Relaxed structures from a DFT study of interstitial F in amorphous In-Ga-Zn oxide (In:Ga:Zn = 3:1:1)

They can include metastable forms and reference structures, such as a clean host or a free molecule. Learned potentials proposed many of the starting structures, and made any amorphous part.

A periodic cell (FGa14In42O98Zn14, charge -1), relaxed in r2SCAN:
169
Lattice="13.011 0 0 0 13.011 0 0 0 13.011" pbc="T T T"
Zn 1.114 8.132 0.116
O 5.106 9.785 0.15
O 12.608 9.316 0.449
In 6.199 0.845 0.466
In 1.233 2.949 0.536
O 2.648 4.593 0.654
Ga 3.6 10.812 0.829
In 8.841 11.35 0.774
O 12.598 0.098 0.944
In 11.254 3.609 0.936
Zn 6.554 8.694 0.894
In 4.362 3.469 1.048
F 0.045 4.916 1.001
O 6.175 5.085 1.106
In 0.184 11.217 1.213
In 7.619 3.517 1.347
Zn 10.83 8.896 1.304
O 9.456 4.675 1.544
O 2.189 11.854 1.482
O 10.12 1.815 1.614
O 10.704 10.912 1.605
O 4.875 12.345 1.569
O 7.995 9.636 1.725
O 7.737 12.878 1.737
O 5.873 2.35 1.869
O 1.467 7.588 1.928
O 2.686 2.223 2.075
O 12.834 2.622 2.142
In 2.057 5.72 2.312
Zn 11.717 0.935 2.36
O 5.872 7.735 2.539
O 3.434 9.723 2.507
In 3.191 0.245 2.65
Ga 5.699 5.915 2.72
O 4.03 5.059 2.905
Zn 8.909 1.215 2.979
O 10.424 8.698 3.218
O 0.075 10.46 3.176
In 6.319 12.248 3.245
O 7.979 3.136 3.322
Ga 4.841 9.025 3.383
In 1.664 9.053 3.461
In 8.201 8.882 3.699
In 10.918 10.758 3.699
In 1.245 2.567 3.761
In 9.635 4.342 3.912
O 1.468 4.609 3.909
O 11.471 5.303 3.858
O 6.106 10.277 3.908
O 8.773 6.563 4.025
O 11.745 12.834 3.978
Zn 10.682 7.063 4.113
O 4.702 0.264 4.153
O 1.702 0.463 4.282
O 8.93 10.804 4.33
O 7.788 0.327 4.435
O 6.096 5.359 4.424
O 9.981 2.23 4.55
O 1.498 7.385 4.772
In 4.32 4.328 4.927
In 0.503 11.834 4.89
In 0.157 5.719 5.079
O 4.316 8.571 5.091
In 7.705 2.286 5.233
O 3.099 2.596 5.272
O 1.558 10.103 5.375
In 11.339 1.125 5.638
Ga 4.454 1.275 5.624
O 0.045 2.471 5.595
O 7.333 8.395 5.645
In 7.546 6.194 5.713
O 11.842 7.341 5.748
Ga 8.354 11.891 5.693
O 8.52 4.227 5.817
O 11.76 10.641 5.763
O 5.684 2.654 5.963
In 5.663 9.867 6.083
In 2.955 7.591 6.325
In 0.021 8.992 6.317
O 6.607 11.777 6.328
O 3.584 5.539 6.417
In 1.676 1.31 6.505
O 9.877 12.752 6.465
O 0.102 12.949 6.812
O 3.539 0.413 6.999
O 0.686 5.19 7.013
O 10.919 4.775 7.064
O 8.927 10.556 7.222
O 8.04 2.035 7.328
Ga 9.464 3.652 7.34
Ga 10.698 11.007 7.277
O 8.964 6.767 7.353
O 10.802 2.214 7.507
In 12.524 3.54 7.543
O 6.514 5.455 7.456
In 11.055 6.73 7.588
O 1.353 8.094 7.598
O 4.053 10.401 7.605
In 8.288 8.697 7.67
In 2.498 4.537 7.895
O 11.287 9.11 7.863
In 6.441 3.356 7.968
O 4.316 7.587 7.979
O 1.462 2.687 8.112
O 6.431 9.501 8.111
Zn 6.748 11.46 8.24
In 9.482 0.775 8.348
Ga 3.643 12.077 8.311
Ga 5.004 5.96 8.467
O 4.501 4.114 8.701
Zn 0.008 12.604 8.795
O 8.516 4.075 8.896
Ga 4.654 9.153 8.919
O 11.004 12.013 8.857
O 1.972 12.034 9.17
In 7.993 6.013 9.331
O 5.237 12.223 9.345
O 8.058 12.491 9.254
O 2.459 5.827 9.547
O 11.911 6.939 9.532
O 12.358 3.78 9.645
In 1.451 7.697 9.614
Ga 11.576 8.794 9.636
O 8.801 7.91 9.673
O 6.349 2.471 9.944
O 6.035 6.397 9.935
Zn 6.541 0.573 10.031
O 3.305 1.799 10.141
O 3.021 9.039 10.108
O 12.73 0.927 10.196
In 1.286 2.366 10.235
O 0.22 9.384 10.244
O 9.514 1.699 10.287
Zn 11.261 2.429 10.446
O 5.446 9.256 10.618
In 9.476 11.687 10.565
Ga 4.669 2.87 10.708
Zn 8.192 3.128 10.827
O 10.506 9.801 10.782
In 1.953 10.787 10.891
In 12.55 5.368 11.048
O 7.997 5.051 11.447
In 5.758 11.087 11.483
O 1.18 3.991 11.574
O 1.005 6.85 11.635
In 8.697 8.654 11.581
O 4.595 4.39 11.723
In 2.743 5.492 11.663
Zn 3.28 0.599 11.797
Ga 4.025 8.725 11.823
Zn 12.1 10.154 11.816
O 8.007 10.562 11.846
O 6.677 12.851 11.79
O 0.279 11.669 11.877
O 3.666 11.747 11.918
In 6.016 5.96 11.995
Ga 12.786 0.494 12.16
O 1.492 1.337 12.24
O 10.944 4.857 12.209
O 4.131 6.983 12.311
O 10.015 12.477 12.348
O 11.657 2.116 12.365
O 4.593 1.9 12.481
Zn 9.696 1.32 12.694
O 7.962 2.309 12.698
O 7.392 7.397 12.709
O 2.483 9.526 12.679
In 9.284 5.961 12.885
O 10.146 7.827 12.867

A periodic cell (FGa14In42O98Zn14, charge -1), relaxed in HSE06:
169
Lattice="13.011 0 0 0 13.011 0 0 0 13.011" pbc="T T T"
Zn 1.111 8.127 0.117
O 5.096 9.786 0.146
In 6.202 0.844 0.478
In 1.256 2.969 0.546
O 12.608 9.327 0.45
O 2.671 4.6 0.665
Ga 3.595 10.807 0.832
In 8.815 11.331 0.783
O 12.552 0.045 0.916
In 11.257 3.58 0.913
Zn 6.541 8.672 0.904
F 0.032 4.887 0.999
In 4.364 3.463 1.09
O 6.17 5.077 1.115
In 0.214 11.207 1.205
Zn 10.825 8.897 1.309
In 7.622 3.525 1.352
O 9.471 4.656 1.516
O 2.195 11.864 1.478
O 10.128 1.806 1.624
O 10.663 10.894 1.616
O 4.867 12.357 1.579
O 7.975 9.62 1.746
O 7.719 12.859 1.742
O 5.889 2.352 1.864
O 1.483 7.578 1.929
O 2.694 2.221 2.083
O 12.853 2.595 2.12
Zn 11.734 0.919 2.346
In 2.088 5.726 2.325
O 5.801 7.728 2.524
O 3.415 9.729 2.522
In 3.188 0.247 2.655
Ga 5.69 5.913 2.723
O 4.035 5.036 2.926
Zn 8.903 1.221 2.985
O 10.43 8.7 3.238
O 0.081 10.472 3.166
O 7.994 3.145 3.322
In 6.302 12.262 3.254
Ga 4.828 9.037 3.393
In 1.649 9.049 3.461
In 8.231 8.909 3.708
In 10.932 10.762 3.695
In 1.242 2.567 3.759
In 9.643 4.339 3.919
O 1.427 4.604 3.869
O 11.465 5.3 3.907
O 6.084 10.298 3.908
O 8.788 6.54 4.028
O 11.75 12.835 3.987
Zn 10.683 7.064 4.141
O 4.693 0.277 4.153
O 1.698 0.466 4.274
O 8.951 10.818 4.334
O 7.773 0.338 4.44
O 6.099 5.373 4.426
O 9.975 2.226 4.558
O 1.526 7.373 4.749
In 4.348 4.33 4.949
In 0.502 11.841 4.895
In 0.176 5.73 5.073
O 4.323 8.588 5.108
In 7.718 2.295 5.238
O 3.103 2.61 5.27
O 1.524 10.096 5.366
In 11.335 1.129 5.637
Ga 4.446 1.289 5.62
O 0.044 2.458 5.594
O 7.354 8.4 5.619
In 7.565 6.196 5.701
Ga 8.362 11.899 5.689
O 8.539 4.226 5.819
O 11.867 7.347 5.768
O 11.761 10.65 5.768
O 5.691 2.655 5.958
In 5.679 9.871 6.074
In 2.956 7.596 6.315
In 0.013 9.009 6.345
O 6.625 11.763 6.327
O 3.553 5.549 6.384
In 1.675 1.327 6.505
O 9.873 12.759 6.473
O 0.124 12.954 6.808
O 3.53 0.422 6.99
O 0.683 5.165 6.986
O 10.912 4.774 7.146
O 8.938 10.547 7.22
O 8.036 2.047 7.331
Ga 10.698 11.015 7.28
Ga 9.458 3.649 7.354
O 6.527 5.466 7.428
O 8.973 6.791 7.35
O 10.802 2.212 7.501
In 12.525 3.538 7.548
In 11.056 6.735 7.586
O 1.358 8.089 7.589
O 4.067 10.408 7.598
In 8.287 8.702 7.663
In 2.498 4.557 7.883
O 11.307 9.124 7.869
In 6.439 3.371 7.972
O 4.292 7.577 7.993
O 1.473 2.702 8.109
O 6.429 9.486 8.09
Zn 6.743 11.454 8.239
In 9.477 0.777 8.348
Ga 3.646 12.08 8.298
Ga 5.034 5.97 8.446
O 4.503 4.15 8.643
Zn 0.019 12.609 8.794
O 8.482 4.087 8.888
Ga 4.646 9.157 8.905
O 10.998 12.018 8.859
O 1.985 12.016 9.164
In 8.007 6.022 9.33
O 5.238 12.231 9.325
O 8.069 12.482 9.259
O 11.892 6.936 9.526
O 2.393 5.804 9.552
In 1.461 7.698 9.607
Ga 11.58 8.789 9.637
O 12.391 3.766 9.652
O 8.783 7.918 9.674
O 6.33 2.468 9.94
O 6.057 6.383 9.922
Zn 6.542 0.563 10.03
O 3.012 9.04 10.103
O 12.764 0.934 10.2
O 3.298 1.822 10.172
In 1.291 2.39 10.236
O 0.223 9.366 10.244
O 9.515 1.723 10.257
Zn 11.275 2.414 10.444
O 5.422 9.285 10.605
In 9.466 11.661 10.565
Ga 4.681 2.845 10.762
Zn 8.187 3.128 10.828
O 10.51 9.794 10.783
In 1.964 10.785 10.883
In 12.571 5.363 11.035
O 8.013 5.062 11.447
In 5.742 11.087 11.498
O 1.192 3.993 11.59
O 1.007 6.843 11.63
In 8.684 8.641 11.583
O 4.598 4.401 11.702
In 2.747 5.489 11.655
Zn 3.267 0.606 11.821
Ga 4.019 8.729 11.815
Zn 12.116 10.159 11.807
O 6.636 12.85 11.798
O 7.996 10.541 11.85
O 0.3 11.67 11.858
O 3.657 11.749 11.917
In 6.019 5.958 11.98
Ga 12.807 0.495 12.159
O 10.972 4.856 12.197
O 1.487 1.355 12.265
O 4.135 6.982 12.269
O 9.95 12.46 12.345
O 11.638 2.09 12.363
O 4.591 1.908 12.511
Zn 9.69 1.302 12.712
O 7.962 2.315 12.71
O 7.372 7.397 12.693
O 2.485 9.526 12.674
In 9.312 5.942 12.869
O 10.112 7.821 12.88
